Relaxed point defects in Ti6C5 (C2/m)

Each is one defect in a periodic cell, named by the atoms that it adds and removes. Nearby atoms may have rearranged, and its site needn't be the most stable one. Unless it was free, the lattice is the bulk crystal's, which may come from another functional.

Hf in place of one Ti atom (C40HfTi47), relaxed in r2SCAN:
88
Lattice="3.572 0 -10.0083 -10.6329 0 -0.0057 3.5305 9.1807 5.007" pbc="T T T"
C -1.747 0.002 -10.007
Ti -3.431 0.002 -8.823
Ti 1.881 0.002 -8.847
Ti -6.233 1.627 -8.797
Ti -0.915 1.612 -8.781
C -2.635 1.533 -7.507
C 2.661 1.577 -7.536
C -5.29 3.064 -7.511
C 0.018 3.063 -7.507
Hf -7.097 0.002 -6.233
Ti -1.847 0.002 -6.186
Ti -4.349 1.628 -6.226
Ti 0.951 1.622 -6.234
Ti -1.699 2.983 -6.234
Ti 3.617 3.011 -6.229
Ti -4.501 4.595 -6.193
Ti 0.811 4.594 -6.185
Ti -1.701 6.201 -6.235
Ti 3.614 6.204 -6.232
C -3.523 0.002 -5.001
C 1.764 0.002 -4.985
C -0.871 1.533 -5.004
C -6.162 1.575 -4.975
C -3.521 3.069 -5.002
C 1.788 3.067 -5.002
C -0.869 4.592 -5.005
C 4.445 4.595 -5.002
C -3.528 6.116 -5.015
C 1.786 6.123 -5.002
C -0.871 7.652 -5.005
C 4.443 7.653 -5.006
Ti -5.193 0.002 -3.804
Ti 0.102 0.002 -3.818
Ti -8.014 1.622 -3.773
Ti -2.692 1.615 -3.774
Ti -5.345 3 -3.764
Ti -0.039 2.983 -3.775
Ti -2.549 4.591 -3.823
Ti 2.761 4.595 -3.817
Ti -5.363 6.194 -3.789
Ti -0.039 6.202 -3.775
Ti -2.702 7.557 -3.79
Ti 2.616 7.572 -3.774
C -4.418 1.535 -2.499
C 0.895 1.535 -2.501
C -7.08 3.064 -2.501
C -1.762 3.061 -2.504
C -1.759 6.12 -2.504
C 3.549 6.121 -2.5
C -4.441 7.607 -2.535
C 0.896 7.65 -2.5
Ti -8.95 0.002 -1.188
Ti -3.635 0.002 -1.183
Ti -6.147 1.613 -1.228
Ti -0.83 1.614 -1.234
Ti -3.488 2.98 -1.23
Ti 1.83 2.983 -1.228
Ti -6.292 4.59 -1.184
Ti -0.971 4.588 -1.186
Ti -3.485 6.173 -1.228
Ti 1.831 6.201 -1.227
Ti -0.818 7.556 -1.219
Ti 4.482 7.562 -1.227
C 0 0.002 -0.006
C -7.974 1.532 -0.004
C -2.66 1.531 -0.005
C -5.316 3.061 0
C 0.002 3.068 -0.008
C -7.971 4.592 -0.003
C -2.657 4.589 -0.001
C -5.315 6.117 0
C 0.009 6.115 0.005
C -2.631 7.608 0.032
C 2.66 7.65 0.003
Ti -7.142 2.982 1.227
Ti -1.832 2.99 1.218
Ti -4.341 4.589 1.184
Ti 0.981 4.593 1.184
Ti -7.141 6.201 1.227
Ti -1.814 6.184 1.243
Ti -4.484 7.562 1.234
Ti 0.838 7.569 1.233
C -3.549 6.12 2.506
C 1.769 6.123 2.503
C -6.208 7.649 2.501
C -0.888 7.649 2.508
Ti -2.616 7.571 3.779
Ti 2.701 7.57 3.773
